Relaxed structures from a DFT study of these cases:
- the reaction Hacac → acac* + H* (by O-H scission; Hacac = acetylacetone (enol)) on bare Mo(110)
- the reaction Hacac → C5H7O2* + H* (by C-H scission; Hacac = acetylacetone (enol)) on bare Mo(110)
- acetylacetone (enol) adsorbed on bare Mo(110)

They can include metastable forms and reference structures, such as a clean host or a free molecule. Learned potentials proposed many of the starting structures, and made any amorphous part.

A slab (C5H8Mo64O2), relaxed in r2SCAN+rVV10 with the first 32 atoms held:
79
Lattice="10.8912 0 0 -3.6304 10.2683 0 0 0 27.5" pbc="T T F"
Mo 0.908 1.284 6
Mo 3.63 1.284 6
Mo 6.353 1.284 6
Mo 9.076 1.284 6
Mo 0 3.851 6
Mo 2.723 3.851 6
Mo 5.446 3.851 6
Mo 8.168 3.851 6
Mo -0.908 6.418 6
Mo 1.815 6.418 6
Mo 4.538 6.418 6
Mo 7.261 6.418 6
Mo -1.815 8.985 6
Mo 0.908 8.985 6
Mo 3.63 8.985 6
Mo 6.353 8.985 6
Mo 0 0 8.223
Mo 2.723 0 8.223
Mo 5.446 0 8.223
Mo 8.168 0 8.223
Mo -0.908 2.567 8.223
Mo 1.815 2.567 8.223
Mo 4.538 2.567 8.223
Mo 7.261 2.567 8.223
Mo -1.815 5.134 8.223
Mo 0.908 5.134 8.223
Mo 3.63 5.134 8.223
Mo 6.353 5.134 8.223
Mo -2.723 7.701 8.223
Mo 0 7.701 8.223
Mo 2.723 7.701 8.223
Mo 5.446 7.701 8.223
Mo 0.921 1.293 10.444
Mo 6.355 1.278 10.442
Mo 8.169 3.846 10.431
Mo 0.001 3.85 10.447
Mo 4.531 6.401 10.423
Mo 7.237 6.391 10.408
Mo 3.636 1.28 10.459
Mo 9.085 1.267 10.461
Mo 5.442 3.835 10.457
Mo 2.726 3.854 10.458
Mo -0.915 6.43 10.451
Mo 1.815 6.422 10.455
Mo -1.827 8.998 10.484
Mo 0.908 8.991 10.453
Mo 3.644 8.972 10.469
Mo 6.364 8.981 10.5
Mo 5.458 0 12.581
Mo 8.151 0.075 12.648
Mo -0.881 2.609 12.565
Mo 1.841 2.6 12.562
Mo 4.543 2.565 12.586
Mo 7.296 2.561 12.577
Mo 0.914 5.134 12.593
Mo 6.36 5.108 12.552
Mo -1.816 5.15 12.571
Mo 3.639 5.155 12.57
Mo 0.052 7.689 12.589
Mo 2.709 7.711 12.592
Mo -0.916 10.239 12.612
Mo 0.007 0.107 12.698
Mo 8.193 7.613 12.679
Mo 5.474 7.678 12.667
O 5.8 10.04 14.279
O -2.415 9.839 14.537
C -2.603 8.379 14.706
C 5.66 8.692 14.664
C 6.893 7.93 14.754
H 0.937 0.086 15.316
H 6.783 7.001 15.307
H -0.629 8.113 15.514
H 3.692 8.966 15.474
H -1.745 6.783 15.842
C -1.666 7.867 15.765
C 4.641 8.503 15.758
H 4.465 7.441 15.936
H -1.899 8.302 16.748
H 4.987 8.963 16.692

A slab (C5H8Mo64O2), relaxed in r2SCAN+rVV10 with the first 32 atoms held:
79
Lattice="10.8912 0 0 -3.6304 10.2683 0 0 0 27.5" pbc="T T F"
Mo 0.908 1.284 6
Mo 3.63 1.284 6
Mo 6.353 1.284 6
Mo 9.076 1.284 6
Mo 0 3.851 6
Mo 2.723 3.851 6
Mo 5.446 3.851 6
Mo 8.168 3.851 6
Mo -0.908 6.418 6
Mo 1.815 6.418 6
Mo 4.538 6.418 6
Mo 7.261 6.418 6
Mo -1.815 8.985 6
Mo 0.908 8.985 6
Mo 3.63 8.985 6
Mo 6.353 8.985 6
Mo 0 0 8.223
Mo 2.723 0 8.223
Mo 5.446 0 8.223
Mo 8.168 0 8.223
Mo -0.908 2.567 8.223
Mo 1.815 2.567 8.223
Mo 4.538 2.567 8.223
Mo 7.261 2.567 8.223
Mo -1.815 5.134 8.223
Mo 0.908 5.134 8.223
Mo 3.63 5.134 8.223
Mo 6.353 5.134 8.223
Mo -2.723 7.701 8.223
Mo 0 7.701 8.223
Mo 2.723 7.701 8.223
Mo 5.446 7.701 8.223
Mo -0.004 3.834 10.444
Mo 8.169 3.85 10.447
Mo 4.556 6.448 10.408
Mo 7.265 6.418 10.431
Mo -1.81 8.985 10.441
Mo 3.644 8.997 10.423
Mo 0.912 1.279 10.459
Mo 3.625 1.281 10.453
Mo 6.349 1.282 10.455
Mo 9.074 1.279 10.458
Mo 2.707 3.857 10.483
Mo 5.431 3.853 10.452
Mo -0.89 6.414 10.461
Mo 1.822 6.409 10.5
Mo 0.924 8.976 10.468
Mo 6.366 8.993 10.457
Mo 5.431 0.009 12.591
Mo 4.567 2.522 12.59
Mo 9.961 2.532 12.563
Mo 1.84 2.584 12.611
Mo 7.263 2.561 12.593
Mo 6.338 5.129 12.571
Mo 9.045 5.095 12.565
Mo -2.705 7.671 12.576
Mo -0.077 7.693 12.646
Mo 5.47 7.703 12.552
Mo -3.628 10.264 12.586
Mo -0.903 10.257 12.581
Mo 4.52 10.253 12.571
Mo 0.809 5.091 12.699
Mo 3.721 5.139 12.678
Mo 2.758 7.682 12.668
O 0.639 6.59 14.276
O 1.717 4.131 14.537
C 3.031 4.793 14.707
C 1.865 7.169 14.665
C 2.991 6.257 14.757
H 1.138 4.219 15.316
H 3.83 6.669 15.311
H 3.939 3.018 15.512
H 0.952 8.936 15.472
C 3.826 4.078 15.764
H 4.822 4.513 15.842
C 1.703 8.194 15.757
H 2.646 8.712 15.936
H 3.339 4.152 16.748
H 1.382 7.715 16.691

A slab (C5H8Mo64O2), relaxed in r2SCAN+rVV10 with the first 32 atoms held:
79
Lattice="10.8912 0 0 -3.6304 10.2683 0 0 0 27.5" pbc="T T F"
Mo 0.908 1.284 6
Mo 3.63 1.284 6
Mo 6.353 1.284 6
Mo 9.076 1.284 6
Mo 0 3.851 6
Mo 2.723 3.851 6
Mo 5.446 3.851 6
Mo 8.168 3.851 6
Mo -0.908 6.418 6
Mo 1.815 6.418 6
Mo 4.538 6.418 6
Mo 7.261 6.418 6
Mo -1.815 8.985 6
Mo 0.908 8.985 6
Mo 3.63 8.985 6
Mo 6.353 8.985 6
Mo 0 0 8.223
Mo 2.723 0 8.223
Mo 5.446 0 8.223
Mo 8.168 0 8.223
Mo -0.908 2.567 8.223
Mo 1.815 2.567 8.223
Mo 4.538 2.567 8.223
Mo 7.261 2.567 8.223
Mo -1.815 5.134 8.223
Mo 0.908 5.134 8.223
Mo 3.63 5.134 8.223
Mo 6.353 5.134 8.223
Mo -2.723 7.701 8.223
Mo 0 7.701 8.223
Mo 2.723 7.701 8.223
Mo 5.446 7.701 8.223
Mo 0.906 1.284 10.436
Mo 3.62 1.258 10.421
Mo 9.079 1.264 10.44
Mo 0.002 3.85 10.44
Mo 0.891 8.972 10.425
Mo 6.354 1.279 10.476
Mo 2.737 3.852 10.451
Mo 5.449 3.853 10.481
Mo 8.172 3.865 10.45
Mo -0.909 6.42 10.463
Mo 1.823 6.419 10.454
Mo 4.546 6.42 10.459
Mo 7.251 6.426 10.464
Mo -1.831 8.981 10.461
Mo 3.612 8.996 10.471
Mo 6.335 8.993 10.46
Mo 7.377 2.623 12.54
Mo 10.874 0.027 12.585
Mo -0.882 2.597 12.56
Mo 1.826 2.575 12.575
Mo 0.913 5.13 12.588
Mo -1.768 5.18 12.566
Mo 3.602 5.164 12.6
Mo 0.008 7.725 12.57
Mo 2.727 7.68 12.584
Mo 5.441 7.707 12.586
Mo 8.147 7.695 12.591
Mo -0.938 10.247 12.553
Mo 5.458 0.035 12.677
Mo 8.208 0.029 12.71
Mo 4.436 2.527 12.672
Mo 6.317 5.095 12.667
O 6.577 3.453 14.288
C 6.157 0.325 14.736
C 5.354 2.901 14.677
O 7.587 0.639 14.777
C 5.212 1.456 14.755
H 7.747 1.536 15.11
H 4.304 1.192 15.291
H 4.57 4.778 15.372
H 2.905 8.655 15.579
C 4.631 3.736 15.703
H 1.225 9.191 15.716
C 2.263 9.521 15.767
H 3.619 3.368 15.87
H 5.176 3.717 16.656
H 2.47 9.891 16.779

A slab (C5H8Mo64O2), relaxed in r2SCAN+rVV10 with the first 32 atoms held:
79
Lattice="10.8912 0 0 -3.6304 10.2683 0 0 0 27.5" pbc="T T F"
Mo 0.908 1.284 6
Mo 3.63 1.284 6
Mo 6.353 1.284 6
Mo 9.076 1.284 6
Mo 0 3.851 6
Mo 2.723 3.851 6
Mo 5.446 3.851 6
Mo 8.168 3.851 6
Mo -0.908 6.418 6
Mo 1.815 6.418 6
Mo 4.538 6.418 6
Mo 7.261 6.418 6
Mo -1.815 8.985 6
Mo 0.908 8.985 6
Mo 3.63 8.985 6
Mo 6.353 8.985 6
Mo 0 0 8.223
Mo 2.723 0 8.223
Mo 5.446 0 8.223
Mo 8.168 0 8.223
Mo -0.908 2.567 8.223
Mo 1.815 2.567 8.223
Mo 4.538 2.567 8.223
Mo 7.261 2.567 8.223
Mo -1.815 5.134 8.223
Mo 0.908 5.134 8.223
Mo 3.63 5.134 8.223
Mo 6.353 5.134 8.223
Mo -2.723 7.701 8.223
Mo 0 7.701 8.223
Mo 2.723 7.701 8.223
Mo 5.446 7.701 8.223
Mo 0.909 1.283 10.439
Mo 9.069 1.276 10.446
Mo 0 3.851 10.43
Mo 2.728 3.863 10.444
Mo 8.179 3.877 10.423
Mo 1.822 6.417 10.444
Mo 7.279 6.43 10.423
Mo 3.631 1.266 10.454
Mo 6.34 1.284 10.492
Mo 5.45 3.843 10.496
Mo -0.897 6.422 10.459
Mo 4.56 6.405 10.472
Mo -1.814 8.982 10.462
Mo 0.914 8.974 10.45
Mo 3.623 8.983 10.457
Mo 6.346 8.982 10.451
Mo 1.792 2.536 12.548
Mo 10.888 0.002 12.587
Mo 9.979 2.557 12.576
Mo 0.915 5.109 12.587
Mo 3.551 5.138 12.628
Mo -1.783 5.15 12.556
Mo 0.024 7.711 12.584
Mo 2.722 7.699 12.587
Mo 5.446 7.705 12.585
Mo 8.157 7.673 12.574
Mo -0.944 10.229 12.569
Mo 4.583 10.222 12.608
Mo 5.482 0.027 12.662
Mo 4.427 2.532 12.652
Mo 7.401 2.591 12.659
Mo 6.356 5.088 12.696
O 5.374 1.529 14.254
O 4.25 4.056 14.477
C 6.573 2.119 14.67
C 5.606 4.608 14.697
C 6.643 3.564 14.765
H 7.45 0.26 15.305
H 3.765 3.824 15.288
H 7.516 3.886 15.325
H 4.849 6.393 15.619
C 7.324 1.286 15.673
C 5.569 5.598 15.83
H 8.31 1.703 15.87
H 6.551 6.058 15.95
H 6.763 1.231 16.615
H 5.303 5.113 16.782

A slab (C5H8Mo64O2), relaxed in r2SCAN+rVV10 with the first 32 atoms held:
79
Lattice="10.8912 0 0 -3.6304 10.2683 0 0 0 27.5" pbc="T T F"
Mo 0.908 1.284 6
Mo 3.63 1.284 6
Mo 6.353 1.284 6
Mo 9.076 1.284 6
Mo 0 3.851 6
Mo 2.723 3.851 6
Mo 5.446 3.851 6
Mo 8.168 3.851 6
Mo -0.908 6.418 6
Mo 1.815 6.418 6
Mo 4.538 6.418 6
Mo 7.261 6.418 6
Mo -1.815 8.985 6
Mo 0.908 8.985 6
Mo 3.63 8.985 6
Mo 6.353 8.985 6
Mo 0 0 8.223
Mo 2.723 0 8.223
Mo 5.446 0 8.223
Mo 8.168 0 8.223
Mo -0.908 2.567 8.223
Mo 1.815 2.567 8.223
Mo 4.538 2.567 8.223
Mo 7.261 2.567 8.223
Mo -1.815 5.134 8.223
Mo 0.908 5.134 8.223
Mo 3.63 5.134 8.223
Mo 6.353 5.134 8.223
Mo -2.723 7.701 8.223
Mo 0 7.701 8.223
Mo 2.723 7.701 8.223
Mo 5.446 7.701 8.223
Mo 0.907 1.288 10.449
Mo 3.628 1.29 10.447
Mo 0.014 3.851 10.446
Mo 7.252 6.419 10.442
Mo -1.822 8.99 10.448
Mo 3.636 8.968 10.448
Mo 6.363 1.278 10.455
Mo 9.083 1.285 10.479
Mo 5.458 3.843 10.451
Mo 8.178 3.844 10.458
Mo 2.726 3.856 10.455
Mo -0.904 6.411 10.451
Mo 1.813 6.418 10.462
Mo 4.541 6.417 10.453
Mo 0.904 8.991 10.454
Mo 6.337 8.994 10.464
Mo 2.715 0.005 12.582
Mo -0.888 2.524 12.632
Mo 1.803 2.587 12.591
Mo 4.527 2.565 12.566
Mo 0.915 5.118 12.594
Mo 3.642 5.133 12.588
Mo 6.363 5.138 12.553
Mo -1.802 5.183 12.559
Mo -2.689 7.677 12.552
Mo 0.006 7.707 12.596
Mo 2.68 7.665 12.564
Mo -3.571 10.256 12.645
Mo 1.771 10.256 12.564
Mo 7.303 2.628 12.655
Mo 5.461 7.704 12.654
Mo 4.448 10.201 12.671
O 8.716 2.392 14.424
C 5.568 9.545 14.639
H 6.106 7.369 14.662
C 7.823 1.466 14.831
O 6.87 10.181 14.813
C 8.053 0.076 14.974
H 10.369 0.822 15.127
H 6.326 2.983 15.211
C 5.613 8.177 15.274
H 3.602 9.814 15.442
C 6.687 2.044 15.641
H 4.62 7.835 15.558
H 5.85 1.348 15.717
H 6.261 8.206 16.155
H 7.06 2.266 16.648

A slab (C5H8Mo64O2), relaxed in r2SCAN+rVV10 with the first 32 atoms held:
79
Lattice="10.8912 0 0 -3.6304 10.2683 0 0 0 27.5" pbc="T T F"
Mo 0.908 1.284 6
Mo 3.63 1.284 6
Mo 6.353 1.284 6
Mo 9.076 1.284 6
Mo 0 3.851 6
Mo 2.723 3.851 6
Mo 5.446 3.851 6
Mo 8.168 3.851 6
Mo -0.908 6.418 6
Mo 1.815 6.418 6
Mo 4.538 6.418 6
Mo 7.261 6.418 6
Mo -1.815 8.985 6
Mo 0.908 8.985 6
Mo 3.63 8.985 6
Mo 6.353 8.985 6
Mo 0 0 8.223
Mo 2.723 0 8.223
Mo 5.446 0 8.223
Mo 8.168 0 8.223
Mo -0.908 2.567 8.223
Mo 1.815 2.567 8.223
Mo 4.538 2.567 8.223
Mo 7.261 2.567 8.223
Mo -1.815 5.134 8.223
Mo 0.908 5.134 8.223
Mo 3.63 5.134 8.223
Mo 6.353 5.134 8.223
Mo -2.723 7.701 8.223
Mo 0 7.701 8.223
Mo 2.723 7.701 8.223
Mo 5.446 7.701 8.223
Mo 3.628 1.29 10.449
Mo 2.713 3.844 10.441
Mo 8.158 3.856 10.448
Mo -1.813 8.982 10.448
Mo 6.352 9.002 10.444
Mo 0.91 1.283 10.463
Mo 6.359 1.281 10.452
Mo 9.073 1.286 10.452
Mo -0.002 3.844 10.456
Mo 5.43 3.862 10.456
Mo -0.905 6.416 10.451
Mo 1.819 6.412 10.451
Mo 4.525 6.413 10.47
Mo 7.245 6.426 10.455
Mo 0.919 8.976 10.454
Mo 3.65 8.974 10.469
Mo 7.253 2.571 12.545
Mo 0.019 0.007 12.572
Mo 5.407 0.03 12.553
Mo 8.179 0.001 12.639
Mo 1.803 2.562 12.586
Mo 4.524 2.563 12.568
Mo 9.979 2.571 12.586
Mo -1.798 5.141 12.56
Mo 0.895 5.123 12.577
Mo 3.604 5.12 12.648
Mo -2.696 7.723 12.569
Mo -0.011 7.696 12.58
Mo -0.906 10.267 12.598
Mo 6.354 5.151 12.663
Mo 2.675 7.747 12.704
Mo 5.49 7.723 12.696
H 6.939 4.524 14.515
H 7.555 0.325 14.642
C 5.277 6.075 14.6
O 2.984 7.84 14.716
C 4.246 8.38 14.722
O 3.966 5.487 14.806
C 5.362 7.502 14.897
H 3.363 6.263 14.998
C 6.341 5.209 15.214
C 4.339 9.765 15.292
H 6.228 7.862 15.439
H 5.355 10.028 15.58
H 7.104 5.8 15.718
H 5.88 4.498 15.901
H 3.672 9.835 16.157

A slab (C5H8Mo64O2), relaxed in r2SCAN+rVV10 with the first 32 atoms held:
79
Lattice="10.8912 0 0 -3.6304 10.2683 0 0 0 27.5" pbc="T T F"
Mo 0.908 1.284 6
Mo 3.63 1.284 6
Mo 6.353 1.284 6
Mo 9.076 1.284 6
Mo 0 3.851 6
Mo 2.723 3.851 6
Mo 5.446 3.851 6
Mo 8.168 3.851 6
Mo -0.908 6.418 6
Mo 1.815 6.418 6
Mo 4.538 6.418 6
Mo 7.261 6.418 6
Mo -1.815 8.985 6
Mo 0.908 8.985 6
Mo 3.63 8.985 6
Mo 6.353 8.985 6
Mo 0 0 8.223
Mo 2.723 0 8.223
Mo 5.446 0 8.223
Mo 8.168 0 8.223
Mo -0.908 2.567 8.223
Mo 1.815 2.567 8.223
Mo 4.538 2.567 8.223
Mo 7.261 2.567 8.223
Mo -1.815 5.134 8.223
Mo 0.908 5.134 8.223
Mo 3.63 5.134 8.223
Mo 6.353 5.134 8.223
Mo -2.723 7.701 8.223
Mo 0 7.701 8.223
Mo 2.723 7.701 8.223
Mo 5.446 7.701 8.223
Mo 0.886 1.261 10.43
Mo 2.695 3.826 10.42
Mo -0.89 6.401 10.44
Mo 1.817 6.412 10.432
Mo 4.579 6.429 10.443
Mo 3.626 1.289 10.478
Mo 6.353 1.293 10.46
Mo 9.075 1.29 10.457
Mo 0.006 3.837 10.462
Mo 5.439 3.84 10.463
Mo 8.154 3.86 10.463
Mo 7.269 6.424 10.46
Mo -1.815 8.982 10.466
Mo 0.916 8.985 10.455
Mo 3.639 8.986 10.463
Mo 6.35 9.001 10.453
Mo 3.644 5.178 12.533
Mo 2.695 0 12.594
Mo 10.874 0.01 12.583
Mo 1.815 2.525 12.625
Mo 4.512 2.538 12.649
Mo -0.893 2.56 12.577
Mo 7.24 2.551 12.568
Mo -1.801 5.145 12.563
Mo -2.684 7.717 12.55
Mo 0.061 7.684 12.603
Mo 2.744 7.697 12.586
Mo 5.428 7.714 12.649
Mo 4.545 10.242 12.604
Mo 1.8 10.265 12.622
Mo 0.909 5.149 12.656
Mo 6.399 5.179 12.702
H 0.352 9.36 13.704
O 3.038 3.2 14.28
O 5.875 6.396 14.367
C 2.621 4.528 14.487
C 5.055 5.306 14.605
H 0.388 5.006 14.656
C 3.623 5.576 14.673
C 1.318 4.692 15.23
H 3.294 6.494 15.162
H 6.693 4.105 15.374
C 5.652 4.343 15.61
H 5.077 3.419 15.654
H 1.033 3.735 15.667
H 1.404 5.454 16.005
H 5.63 4.819 16.599

A slab (C5H8Mo64O2), relaxed in r2SCAN+rVV10 with the first 32 atoms held:
79
Lattice="10.8912 0 0 -3.6304 10.2683 0 0 0 27.5" pbc="T T F"
Mo 0.908 1.284 6
Mo 3.63 1.284 6
Mo 6.353 1.284 6
Mo 9.076 1.284 6
Mo 0 3.851 6
Mo 2.723 3.851 6
Mo 5.446 3.851 6
Mo 8.168 3.851 6
Mo -0.908 6.418 6
Mo 1.815 6.418 6
Mo 4.538 6.418 6
Mo 7.261 6.418 6
Mo -1.815 8.985 6
Mo 0.908 8.985 6
Mo 3.63 8.985 6
Mo 6.353 8.985 6
Mo 0 0 8.223
Mo 2.723 0 8.223
Mo 5.446 0 8.223
Mo 8.168 0 8.223
Mo -0.908 2.567 8.223
Mo 1.815 2.567 8.223
Mo 4.538 2.567 8.223
Mo 7.261 2.567 8.223
Mo -1.815 5.134 8.223
Mo 0.908 5.134 8.223
Mo 3.63 5.134 8.223
Mo 6.353 5.134 8.223
Mo -2.723 7.701 8.223
Mo 0 7.701 8.223
Mo 2.723 7.701 8.223
Mo 5.446 7.701 8.223
Mo 6.356 1.279 10.447
Mo 2.712 3.844 10.439
Mo 5.428 3.857 10.444
Mo -0.905 6.421 10.444
Mo 7.255 6.437 10.432
Mo -1.81 8.983 10.448
Mo 6.352 9.004 10.438
Mo 0.911 1.282 10.458
Mo 3.631 1.287 10.451
Mo 9.069 1.289 10.461
Mo -0.005 3.845 10.462
Mo 8.155 3.859 10.46
Mo 1.819 6.409 10.456
Mo 4.525 6.414 10.467
Mo 0.92 8.973 10.458
Mo 3.65 8.978 10.468
Mo 0.017 0.004 12.567
Mo 5.417 0.024 12.555
Mo 8.173 0.002 12.634
Mo -0.887 2.553 12.606
Mo 1.8 2.561 12.586
Mo 4.532 2.569 12.56
Mo 7.245 2.585 12.592
Mo 0.892 5.117 12.57
Mo 3.625 5.121 12.645
Mo 9.07 5.14 12.605
Mo -2.706 7.706 12.558
Mo -0.012 7.692 12.582
Mo -0.904 10.263 12.594
Mo 6.359 5.142 12.657
Mo 2.679 7.742 12.71
Mo 5.482 7.709 12.672
H 8.728 3.441 13.713
H 7.575 0.274 14.678
C 5.253 6.015 14.731
O 3.013 7.801 14.729
C 4.277 8.337 14.73
O 3.957 5.461 14.831
C 6.329 5.086 14.904
C 5.384 7.44 14.901
H 3.352 6.254 14.986
H 6.039 4.138 15.347
H 7.239 5.51 15.319
C 4.381 9.717 15.31
H 6.284 7.804 15.381
H 5.405 9.979 15.568
H 3.746 9.776 16.2
